Relaxed crystal structures

Sr3Al2O6 (R-3m), relaxed in HSE06:
{"group": "R-3m", "cell": {"a": 11.24, "c": 13.893}, "sites": [["Sr", "3a", 0, 0, 0], ["Sr", "6c", 0, 0, 0.2447], ["Sr", "9e", 0.5, 0, 0], ["Sr", "9d", 0.5, 0, 0.5], ["Al", "18h", 0.1534, 0.3068, 0.562], ["O", "18g", 0.2583, 0, 0.5], ["O", "18h", 0.1137, 0.2274, 0.675], ["O", "18h", 0.2416, 0.4832, 0.5422]]}

SrCa3O4 (R-3m), relaxed in HSE06:
{"group": "R-3m", "cell": {"a": 3.454, "c": 33.922}, "sites": [["Sr", "3a", 0, 0, 0], ["Ca", "3b", 0, 0, 0.5], ["Ca", "6c", 0, 0, 0.2476], ["O", "6c", 0, 0, 0.1262], ["O", "6c", 0, 0, 0.3787]]}
